Relaxed crystal structures

LaAuAl (Pnma), relaxed in r2SCAN:
{"group": "Pnma", "cell": {"a": 7.728, "b": 4.667, "c": 7.704}, "sites": [["La", "4c", 0.0134, 0.25, 0.6904], ["Au", "4c", 0.3063, 0.25, 0.4079], ["Al", "4c", 0.1705, 0.25, 0.083]]}

LaAuAl (Imm2), relaxed in r2SCAN:
{"group": "Imm2", "cell": {"a": 4.649, "b": 7.728, "c": 7.908}, "sites": [["La", "2a", 0, 0, 0.54], ["La", "2b", 0, 0.5, 0.4727], ["Al", "4d", 0, 0.1878, 0.1748], ["Au", "4d", 0, 0.2757, 0.8417]]}

LaAgGa (Imm2), relaxed in r2SCAN:
{"group": "Imm2", "cell": {"a": 4.724, "b": 7.457, "c": 8.029}, "sites": [["La", "2a", 0, 0, 0.54], ["La", "2b", 0, 0.5, 0.4819], ["Ga", "4d", 0, 0.1896, 0.18], ["Ag", "4d", 0, 0.2821, 0.8477]]}

LaPdAl (P-62m), relaxed in r2SCAN:
{"group": "P-62m", "cell": {"a": 7.31, "c": 4.286}, "sites": [["La", "3f", 0.5778, 0, 0], ["Al", "3g", 0.2223, 0, 0.5], ["Pd", "1a", 0, 0, 0], ["Pd", "2d", "1/3", "2/3", 0.5]]}

LaGaAl (I41md), relaxed in r2SCAN:
{"group": "I4_1md", "cell": {"a": 4.403, "c": 15.2}, "sites": [["La", "4a", 0, 0, 0], ["Al", "4a", 0, 0, 0.4173], ["Ga", "4a", 0, 0, 0.5835]]}

LaAgAu (Pnma), relaxed in r2SCAN:
{"group": "Pnma", "cell": {"a": 7.316, "b": 4.719, "c": 8.349}, "sites": [["La", "4c", 0.0077, 0.25, 0.7145], ["Au", "4c", 0.2735, 0.25, 0.4087], ["Ag", "4c", 0.1962, 0.25, 0.0812]]}

LaAgAu (Pnma), relaxed in r2SCAN:
{"group": "Pnma", "cell": {"a": 7.682, "b": 4.204, "c": 8.978}, "sites": [["La", "4c", 0.0638, 0.25, 0.6971], ["Au", "4c", 0.2289, 0.25, 0.3809], ["Ag", "4c", 0.1244, 0.25, 0.0624]]}

LaAgAu (P-62m), relaxed in r2SCAN:
{"group": "P-62m", "cell": {"a": 7.835, "c": 4.088}, "sites": [["La", "3f", 0.6007, 0, 0], ["Ag", "3g", 0.256, 0, 0.5], ["Au", "1a", 0, 0, 0], ["Au", "2d", "1/3", "2/3", 0.5]]}

LaPdCu (P63/mmc), relaxed in r2SCAN:
{"group": "P6_3/mmc", "cell": {"a": 4.4, "c": 7.72}, "sites": [["La", "2a", 0, 0, 0], ["Cu", "2c", "1/3", "2/3", 0.25], ["Pd", "2d", "1/3", "2/3", 0.75]]}

LaPtCu (P63/mmc), relaxed in r2SCAN:
{"group": "P6_3/mmc", "cell": {"a": 4.379, "c": 7.781}, "sites": [["La", "2a", 0, 0, 0], ["Cu", "2c", "1/3", "2/3", 0.25], ["Pt", "2d", "1/3", "2/3", 0.75]]}

LaAgAu (Pnma), relaxed in PBEsol:
{"group": "Pnma", "cell": {"a": 7.527, "b": 4.187, "c": 8.823}, "sites": [["La", "4c", 0.0606, 0.25, 0.6956], ["Au", "4c", 0.2332, 0.25, 0.3802], ["Ag", "4c", 0.1247, 0.25, 0.0633]]}

LaAgAu (Imm2), relaxed in r2SCAN:
{"group": "Imm2", "cell": {"a": 4.724, "b": 7.401, "c": 8.307}, "sites": [["La", "2a", 0, 0, 0.54], ["La", "2b", 0, 0.5, 0.4861], ["Ag", "4d", 0, 0.212, 0.1802], ["Au", "4d", 0, 0.2727, 0.8508]]}

LaAgAu (Cmcm), relaxed in r2SCAN:
{"group": "Cmcm", "cell": {"a": 4.701, "b": 10.263, "c": 6.001}, "sites": [["La", "4c", 0, 0.3059, 0.25], ["Ag", "4a", 0, 0, 0], ["Au", "4c", 0, 0.6099, 0.25]]}
